Relaxed structures: R-3m PtCoO2(0001) on Pm-3m SrMg(111)

13 cells of PtCoO2(0001) on 3 of SrMg(111), with [52-70] along [1-21]; the film is strained by +0.8% and +0.8% in the plane and −0.1% along its normal. The learned potential PET-MAD placed the film on the substrate, for up to three pairs of terminations. DFT then relaxed up to 6 Å on each side of the interface, with the rest of the substrate held and the rest of the film rigid, and the same atoms of each slab alone.

The interface (26 Co, 15 Mg, 52 O, 26 Pt and 15 Sr atoms), relaxed in r2SCAN+rVV10:
134
Lattice="0 10.2366 0 -8.8652 -5.1183 0 0 0 35.84" pbc="T T F"
Sr -8.864 1.704 6.936
Sr -2.954 1.704 6.936
Sr -5.909 6.822 6.936
Mg -5.905 -0.002 8.304
Mg -8.86 5.117 8.304
Mg -2.95 5.117 8.304
Sr -8.862 -1.71 9.333
Sr -5.907 3.409 9.333
Sr -2.951 8.527 9.333
Mg -8.86 1.704 10.481
Mg -2.95 1.704 10.481
Mg -5.905 6.823 10.481
Sr -5.91 -0.002 11.783
Sr -2.955 5.116 11.783
Sr 0 10.234 11.783
Mg -0.117 3.176 13.119
Mg -6.061 3.616 13.116
Mg -2.711 8.548 13.104
Sr -5.754 -3.23 14.205
Sr -8.765 1.465 14.204
Sr -3.224 1.746 14.203
Mg -0.031 0.01 14.883
Mg -2.97 5.132 15.647
Mg -5.934 -0.014 16.964
Sr -8.663 -2.432 17.132
Sr -2.47 -1.157 17.13
Sr -6.669 3.559 17.125
Mg -0.322 5.991 17.749
Mg -3.534 2.357 17.751
Mg -5.067 6.966 17.752
O -6.618 -2.782 18.974
O -3.907 -2.02 18.957
O -8.677 -0.762 18.956
O -5.93 -0.015 18.97
O -3.189 0.771 18.974
O -7.982 1.964 18.973
O -5.203 2.738 18.952
O -2.518 3.5 19.02
O -4.59 5.51 19.02
O -1.816 6.299 19.023
O -0.481 1.551 19.065
O -7.297 4.719 19.064
O -1.145 9.039 19.065
Co -8.207 -2.375 20.032
Co -5.486 -1.582 19.998
Co -2.747 -0.807 20.033
Co -7.509 0.384 19.997
Co -4.795 1.153 19.997
Co -2.053 1.943 20.039
Co -6.835 3.137 20.031
Co -4.109 3.932 20.017
Co -1.393 4.707 20.018
Co -6.172 5.886 20.038
Co -3.422 6.671 20.019
Co -0.698 7.481 20.039
Co -0.019 10.221 20.026
O -7.756 -3.938 20.978
O -7.06 -1.184 20.954
O -4.353 -0.41 20.955
O -1.619 0.364 20.979
O -6.376 1.548 20.954
O -3.667 2.343 20.961
O -0.925 3.138 20.974
O -8.412 3.528 20.978
O -5.701 4.311 20.973
O -2.975 5.102 20.97
O -0.238 5.884 20.962
O -5.02 7.083 20.962
O -2.297 7.861 20.975
Pt -7.752 -3.943 22.966
Pt -7.062 -1.191 22.957
Pt -4.345 -0.407 22.957
Pt -1.617 0.371 22.966
Pt -6.381 1.554 22.957
Pt -3.662 2.347 22.959
Pt -0.928 3.136 22.965
Pt -8.419 3.527 22.966
Pt -5.702 4.315 22.964
Pt -2.975 5.103 22.963
Pt -0.243 5.887 22.96
Pt -5.019 7.078 22.96
Pt -2.293 7.86 22.965
O -7.748 -3.951 24.951
O -7.066 -1.195 24.951
O -4.338 -0.408 24.951
O -1.611 0.38 24.951
O -6.384 1.561 24.951
O -3.656 2.348 24.951
O -0.929 3.136 24.951
O -8.43 3.529 24.951
O -5.702 4.317 24.951
O -2.974 5.104 24.951
O -0.247 5.892 24.951
O -5.02 7.073 24.951
O -2.292 7.86 24.951
Co -6.611 -2.77 25.904
Co -3.883 -1.982 25.904
Co -8.657 -0.801 25.904
Co -5.929 -0.014 25.904
Co -3.201 0.774 25.904
Co -0.474 1.561 25.904
Co -7.975 1.955 25.904
Co -5.247 2.742 25.904
Co -2.519 3.53 25.904
Co -7.293 4.711 25.904
Co -4.565 5.498 25.904
Co -1.837 6.286 25.904
Co -1.155 9.042 25.904
O -8.202 -2.376 26.832
O -5.475 -1.589 26.832
O -2.747 -0.801 26.832
O -7.521 0.38 26.832
O -4.793 1.167 26.832
O -2.065 1.955 26.832
O -6.839 3.136 26.832
O -4.111 3.923 26.832
O -1.383 4.711 26.832
O -6.157 5.892 26.832
O -3.429 6.679 26.832
O -0.701 7.467 26.832
O -0.019 10.223 26.832
Pt -8.221 -2.368 28.923
Pt -5.494 -1.581 28.923
Pt -2.766 -0.793 28.923
Pt -0.038 -0.006 28.923
Pt -7.539 0.388 28.923
Pt -4.812 1.175 28.923
Pt -2.084 1.963 28.923
Pt -6.857 3.144 28.923
Pt -4.13 3.932 28.923
Pt -1.402 4.719 28.923
Pt -6.176 5.9 28.923
Pt -3.448 6.688 28.923
Pt -0.72 7.475 28.923

The strained slab of R-3m PtCoO2(0001) alone (26 Co, 52 O and 26 Pt atoms), relaxed in r2SCAN+rVV10:
104
Lattice="0 10.2366 0 -8.8652 -5.1183 0 0 0 23.04" pbc="T T F"
O -6.61 -2.771 6.601
O -3.883 -1.983 6.601
O -8.656 -0.802 6.601
O -5.928 -0.015 6.601
O -3.201 0.773 6.601
O -0.473 1.56 6.601
O -7.974 1.954 6.601
O -5.247 2.741 6.601
O -2.519 3.529 6.601
O -7.292 4.71 6.601
O -4.564 5.497 6.601
O -1.837 6.285 6.601
O -1.155 9.041 6.601
Co -8.201 -2.377 7.474
Co -5.474 -1.59 7.474
Co -2.746 -0.802 7.474
Co -7.519 0.379 7.474
Co -4.792 1.167 7.474
Co -2.064 1.954 7.474
Co -6.837 3.135 7.474
Co -4.11 3.923 7.474
Co -1.382 4.71 7.474
Co -6.155 5.891 7.474
Co -3.428 6.679 7.474
Co -0.7 7.466 7.474
Co -0.018 10.222 7.474
O -7.747 -3.952 8.466
O -7.065 -1.196 8.466
O -4.337 -0.408 8.466
O -1.61 0.379 8.466
O -6.383 1.56 8.466
O -3.655 2.348 8.466
O -0.928 3.135 8.466
O -8.429 3.529 8.466
O -5.701 4.316 8.466
O -2.973 5.104 8.466
O -0.246 5.891 8.466
O -5.019 7.072 8.466
O -2.292 7.86 8.466
Pt -7.747 -3.951 10.444
Pt -7.066 -1.195 10.444
Pt -4.338 -0.408 10.444
Pt -1.61 0.38 10.444
Pt -6.383 1.561 10.444
Pt -3.656 2.348 10.444
Pt -0.928 3.136 10.444
Pt -8.429 3.53 10.444
Pt -5.702 4.317 10.444
Pt -2.974 5.104 10.444
Pt -0.246 5.892 10.444
Pt -5.02 7.073 10.444
Pt -2.292 7.86 10.444
O -7.748 -3.951 12.447
O -7.066 -1.195 12.447
O -4.338 -0.408 12.447
O -1.611 0.38 12.447
O -6.384 1.561 12.447
O -3.656 2.348 12.447
O -0.929 3.136 12.447
O -8.43 3.53 12.447
O -5.702 4.317 12.447
O -2.974 5.104 12.447
O -0.247 5.892 12.447
O -5.02 7.073 12.447
O -2.292 7.86 12.447
Co -6.611 -2.769 13.399
Co -3.883 -1.982 13.399
Co -8.657 -0.801 13.399
Co -5.929 -0.013 13.399
Co -3.202 0.774 13.399
Co -0.474 1.562 13.399
Co -7.975 1.955 13.399
Co -5.247 2.743 13.399
Co -2.519 3.53 13.399
Co -7.293 4.711 13.399
Co -4.565 5.499 13.399
Co -1.838 6.286 13.399
Co -1.156 9.042 13.399
O -8.203 -2.376 14.327
O -5.475 -1.588 14.327
O -2.747 -0.801 14.327
O -7.521 0.38 14.327
O -4.793 1.168 14.327
O -2.065 1.955 14.327
O -6.839 3.136 14.327
O -4.111 3.924 14.327
O -1.383 4.711 14.327
O -6.157 5.892 14.327
O -3.429 6.68 14.327
O -0.701 7.467 14.327
O -0.019 10.223 14.327
Pt -8.221 -2.368 16.419
Pt -5.494 -1.58 16.419
Pt -2.766 -0.793 16.419
Pt -0.038 -0.005 16.419
Pt -7.539 0.388 16.419
Pt -4.812 1.176 16.419
Pt -2.084 1.963 16.419
Pt -6.857 3.144 16.419
Pt -4.13 3.932 16.419
Pt -1.402 4.719 16.419
Pt -6.176 5.9 16.419
Pt -3.448 6.688 16.419
Pt -0.72 7.475 16.419

The interface (26 Co, 15 Mg, 52 O, 26 Pt and 15 Sr atoms), relaxed in r2SCAN+rVV10:
134
Lattice="0 10.2366 0 -8.8652 -5.1183 0 0 0 34.56" pbc="T T F"
Mg -5.903 -0.001 6.567
Mg -8.858 5.118 6.567
Mg -2.948 5.118 6.567
Sr -8.858 -1.709 7.402
Sr -5.903 3.409 7.402
Sr -2.948 8.528 7.402
Mg -8.858 1.701 8.418
Mg -2.948 1.701 8.418
Mg -5.903 6.819 8.418
Sr -5.908 -0.001 9.857
Sr -8.863 5.117 9.857
Sr -2.953 5.117 9.857
Mg -8.86 -1.705 11.001
Mg -5.905 3.413 11.001
Mg -2.95 8.531 11.001
Sr -0.121 6.775 12.042
Sr -2.84 1.649 12.287
Sr -5.736 -3.099 12.683
Mg -6.037 0.733 13.319
Mg -8.396 4.889 13.321
Mg -3.076 4.922 13.448
Mg -2.434 8.727 13.714
Sr -8.812 -1.564 14.325
Sr -5.789 4.291 16.141
Sr -4.745 -0.434 16.281
Sr -1.195 0.445 16.269
Sr -2.519 6.665 16.32
Sr -8.051 1.671 16.39
Mg -2.7 3.336 16.82
Mg -6.865 -2.931 16.859
O -2.301 1.776 18.046
O -4.305 3.734 18.042
O -8.418 -2.598 18.082
O -5.724 -1.795 18.094
O -2.978 -0.987 18.062
O -7.738 0.166 18.127
O -5.031 0.986 18.138
O -7.031 2.973 18.071
O -1.655 4.537 18.051
O -6.39 5.731 18.073
O -0.931 7.281 18.074
O -3.72 6.494 18.197
O -0.217 10.003 18.185
Co -7.983 -4.154 19.14
Co -7.311 -1.377 19.127
Co -4.57 -0.593 19.138
Co -1.841 0.18 19.128
Co -6.606 1.368 19.117
Co -3.894 2.15 19.111
Co -1.147 2.946 19.101
Co -8.649 3.333 19.119
Co -5.923 4.13 19.123
Co -3.213 4.926 19.135
Co -0.48 5.694 19.101
Co -2.531 7.683 19.128
Co -5.257 6.886 19.157
O -6.859 -2.953 20.076
O -4.113 -2.164 20.082
O -6.166 -0.201 20.075
O -3.437 0.586 20.064
O -0.709 1.374 20.068
O -8.209 1.748 20.055
O -5.47 2.561 20.063
O -2.738 3.335 20.052
O -0.037 4.127 20.059
O -7.507 4.504 20.075
O -4.806 5.302 20.084
O -2.07 6.101 20.067
O -1.38 8.85 20.067
Pt -6.851 -2.956 22.068
Pt -4.114 -2.169 22.07
Pt -6.166 -0.2 22.066
Pt -3.436 0.586 22.063
Pt -0.707 1.373 22.064
Pt -8.211 1.758 22.059
Pt -5.474 2.556 22.062
Pt -2.745 3.339 22.058
Pt -0.031 4.128 22.061
Pt -7.518 4.512 22.067
Pt -4.8 5.307 22.071
Pt -2.072 6.098 22.063
Pt -1.385 8.854 22.064
O -6.844 -2.959 24.051
O -4.116 -2.172 24.051
O -6.162 -0.203 24.051
O -3.434 0.584 24.051
O -0.707 1.372 24.051
O -8.208 1.765 24.051
O -5.48 2.553 24.051
O -2.753 3.34 24.051
O -0.025 4.128 24.051
O -7.526 4.521 24.051
O -4.798 5.309 24.051
O -2.071 6.096 24.051
O -1.389 8.852 24.051
Co -8.435 -2.565 25.004
Co -5.707 -1.777 25.004
Co -2.98 -0.99 25.004
Co -7.753 0.191 25.004
Co -5.025 0.979 25.004
Co -2.297 1.766 25.004
Co -7.071 2.947 25.004
Co -4.343 3.734 25.004
Co -1.616 4.522 25.004
Co -6.389 5.703 25.004
Co -3.661 6.49 25.004
Co -0.934 7.278 25.004
Co -0.252 10.034 25.004
O -7.981 -4.14 25.932
O -7.299 -1.384 25.932
O -4.571 -0.597 25.932
O -1.843 0.191 25.932
O -6.617 1.372 25.932
O -3.889 2.159 25.932
O -1.161 2.947 25.932
O -8.662 3.34 25.932
O -5.935 4.128 25.932
O -3.207 4.915 25.932
O -0.479 5.703 25.932
O -5.253 6.884 25.932
O -2.525 7.671 25.932
Pt -7.999 -4.132 28.023
Pt -7.317 -1.376 28.023
Pt -4.59 -0.588 28.023
Pt -1.862 0.199 28.023
Pt -6.636 1.38 28.023
Pt -3.908 2.168 28.023
Pt -1.18 2.955 28.023
Pt -8.681 3.349 28.023
Pt -5.954 4.136 28.023
Pt -3.226 4.924 28.023
Pt -0.498 5.711 28.023
Pt -5.272 6.892 28.023
Pt -2.544 7.68 28.023

The interface (26 Co, 15 Mg, 52 O, 26 Pt and 15 Sr atoms), relaxed in r2SCAN+rVV10:
134
Lattice="0 10.2366 0 -8.8652 -5.1183 0 0 0 35.84" pbc="T T F"
Sr -8.864 1.704 6.88
Sr -2.954 1.704 6.88
Sr -5.909 6.822 6.88
Mg -5.905 -0.002 8.248
Mg -8.86 5.117 8.248
Mg -2.95 5.117 8.248
Sr -8.862 -1.71 9.277
Sr -5.907 3.409 9.277
Sr -2.951 8.527 9.277
Mg -8.86 1.704 10.425
Mg -2.95 1.704 10.425
Mg -5.905 6.823 10.425
Sr -5.91 -0.002 11.728
Sr -2.955 5.116 11.728
Sr 0 10.234 11.728
Mg -2.968 -1.706 12.75
Mg -5.922 3.433 12.753
Mg -0.024 3.421 12.755
Sr -5.913 -3.399 13.939
Sr -8.856 1.697 13.948
Sr -2.964 1.71 13.944
Mg -2.979 5.157 16.219
Sr -0.043 3.416 16.621
Sr -5.9 3.462 16.636
Sr -2.879 8.544 16.623
Mg -8.838 -5.076 16.934
Mg -5.9 0.01 16.942
Mg -6.012 -3.233 17.329
Mg -2.995 1.553 17.345
Mg -8.68 1.778 17.361
Pt -2.934 5.138 18.769
Pt -8.179 -3.611 18.988
Pt -6.567 -1.424 19.029
Pt -1.587 -0.145 18.988
Pt -4.292 0.162 19.021
Pt -6.786 1.352 19.011
Pt -7.915 3.833 18.989
Pt -0.175 4.913 19.047
Pt -4.086 7.61 19.031
Pt -1.764 2.715 19.117
Pt -4.465 2.928 19.073
Pt -5.663 5.331 19.086
Pt -1.443 7.349 19.153
O -8.358 -3.521 21.228
O -6.343 -1.547 21.23
O -1.561 -0.361 21.228
O -4.28 0.396 21.229
O -6.993 1.218 21.23
O -7.697 3.949 21.228
O -0.187 4.378 21.249
O -2.917 5.141 21.239
O -3.622 7.889 21.248
O -2.204 2.392 21.257
O -4.946 3.153 21.251
O -5.649 5.895 21.251
O -0.889 7.136 21.258
Co -5.2 -2.74 22.177
Co -7.92 -1.942 22.177
Co -3.147 -0.77 22.177
Co -5.872 0.022 22.176
Co -8.597 0.822 22.179
Co -1.09 1.204 22.182
Co -3.817 1.982 22.18
Co -6.551 2.777 22.178
Co -1.776 3.972 22.187
Co -4.5 4.739 22.187
Co -7.236 5.529 22.18
Co -2.475 6.713 22.188
Co -0.419 8.693 22.184
O -8.825 -5.095 23.144
O -6.788 -3.13 23.142
O -4.742 -1.165 23.142
O -7.465 -0.363 23.142
O -2.682 0.803 23.143
O -5.41 1.594 23.143
O -8.143 2.394 23.144
O -0.637 2.78 23.146
O -3.363 3.558 23.148
O -6.101 4.347 23.146
O -1.323 5.545 23.147
O -4.062 6.318 23.147
O -2.012 8.296 23.146
Pt -6.777 -3.128 25.142
Pt -4.731 -1.159 25.142
Pt -7.459 -0.372 25.142
Pt -2.685 0.809 25.142
Pt -5.413 1.597 25.142
Pt -8.141 2.384 25.142
Pt -0.64 2.778 25.142
Pt -3.367 3.565 25.142
Pt -6.095 4.353 25.142
Pt -8.823 5.14 25.142
Pt -1.322 5.534 25.142
Pt -4.049 6.321 25.142
Pt -2.003 8.29 25.142
O -6.771 -3.129 27.113
O -4.725 -1.161 27.113
O -7.453 -0.373 27.113
O -2.679 0.808 27.113
O -5.407 1.595 27.113
O -8.134 2.383 27.113
O -0.633 2.777 27.113
O -3.361 3.564 27.113
O -6.089 4.351 27.113
O -8.816 5.139 27.113
O -1.315 5.533 27.113
O -4.043 6.32 27.113
O -1.997 8.289 27.113
Co -8.363 -3.524 28.101
Co -6.318 -1.555 28.101
Co -1.544 -0.374 28.101
Co -4.272 0.413 28.101
Co -7 1.201 28.101
Co -2.226 2.382 28.101
Co -4.954 3.169 28.101
Co -7.681 3.957 28.101
Co -0.18 4.351 28.101
Co -2.908 5.138 28.101
Co -5.636 5.925 28.101
Co -0.862 7.107 28.101
Co -3.59 7.894 28.101
O -5.181 -2.738 28.962
O -7.909 -1.95 28.962
O -3.135 -0.769 28.962
O -5.863 0.018 28.962
O -8.591 0.806 28.962
O -1.09 1.2 28.962
O -3.817 1.987 28.962
O -6.545 2.774 28.962
O -1.772 3.956 28.962
O -4.499 4.743 28.962
O -7.227 5.53 28.962
O -2.454 6.712 28.962
O -0.408 8.68 28.962

The strained slab of R-3m PtCoO2(0001) alone (26 Co, 52 O and 26 Pt atoms), relaxed in r2SCAN+rVV10:
104
Lattice="0 10.2366 0 -8.8652 -5.1183 0 0 0 23.04" pbc="T T F"
Pt -8.384 -3.519 6.648
Pt -6.338 -1.551 6.648
Pt -1.565 -0.369 6.648
Pt -4.292 0.418 6.648
Pt -7.02 1.205 6.648
Pt -2.247 2.387 6.648
Pt -4.974 3.174 6.648
Pt -7.702 3.961 6.648
Pt -0.201 4.355 6.648
Pt -2.929 5.143 6.648
Pt -5.656 5.93 6.648
Pt -0.883 7.111 6.648
Pt -3.611 7.899 6.648
O -8.371 -3.52 8.681
O -6.325 -1.551 8.681
O -1.552 -0.37 8.681
O -4.279 0.417 8.681
O -7.007 1.205 8.681
O -2.233 2.386 8.681
O -4.961 3.173 8.681
O -7.689 3.961 8.681
O -0.188 4.354 8.681
O -2.915 5.142 8.681
O -5.643 5.929 8.681
O -0.87 7.11 8.681
O -3.597 7.898 8.681
Co -5.188 -2.733 9.636
Co -7.916 -1.945 9.636
Co -3.143 -0.764 9.636
Co -5.87 0.023 9.636
Co -8.598 0.811 9.636
Co -1.097 1.204 9.636
Co -3.824 1.992 9.636
Co -6.552 2.779 9.636
Co -1.779 3.96 9.636
Co -4.506 4.748 9.636
Co -7.234 5.535 9.636
Co -2.461 6.716 9.636
Co -0.415 8.685 9.636
O -8.825 -5.095 10.598
O -6.779 -3.126 10.598
O -4.733 -1.158 10.598
O -7.461 -0.37 10.598
O -2.687 0.811 10.598
O -5.415 1.598 10.598
O -8.143 2.386 10.598
O -0.641 2.779 10.598
O -3.369 3.567 10.598
O -6.097 4.354 10.598
O -1.323 5.535 10.598
O -4.051 6.323 10.598
O -2.005 8.291 10.598
Pt -6.779 -3.13 12.601
Pt -4.733 -1.161 12.601
Pt -7.461 -0.374 12.601
Pt -2.687 0.807 12.601
Pt -5.415 1.595 12.601
Pt -8.143 2.382 12.601
Pt -0.642 2.776 12.601
Pt -3.369 3.563 12.601
Pt -6.097 4.351 12.601
Pt -8.825 5.138 12.601
Pt -1.323 5.532 12.601
Pt -4.051 6.319 12.601
Pt -2.006 8.288 12.601
O -6.773 -3.131 14.571
O -4.727 -1.163 14.571
O -7.455 -0.375 14.571
O -2.681 0.806 14.571
O -5.409 1.594 14.571
O -8.136 2.381 14.571
O -0.635 2.775 14.571
O -3.363 3.562 14.571
O -6.091 4.35 14.571
O -8.819 5.137 14.571
O -1.317 5.531 14.571
O -4.045 6.318 14.571
O -1.999 8.287 14.571
Co -8.365 -3.526 15.559
Co -6.32 -1.557 15.559
Co -1.546 -0.376 15.559
Co -4.274 0.411 15.559
Co -7.002 1.199 15.559
Co -2.228 2.38 15.559
Co -4.956 3.168 15.559
Co -7.683 3.955 15.559
Co -0.182 4.349 15.559
Co -2.91 5.136 15.559
Co -5.638 5.923 15.559
Co -0.864 7.105 15.559
Co -3.592 7.892 15.559
O -5.183 -2.739 16.42
O -7.911 -1.952 16.42
O -3.137 -0.771 16.42
O -5.865 0.017 16.42
O -8.593 0.804 16.42
O -1.092 1.198 16.42
O -3.819 1.985 16.42
O -6.547 2.773 16.42
O -1.774 3.954 16.42
O -4.501 4.741 16.42
O -7.229 5.529 16.42
O -2.455 6.71 16.42
O -0.41 8.678 16.42
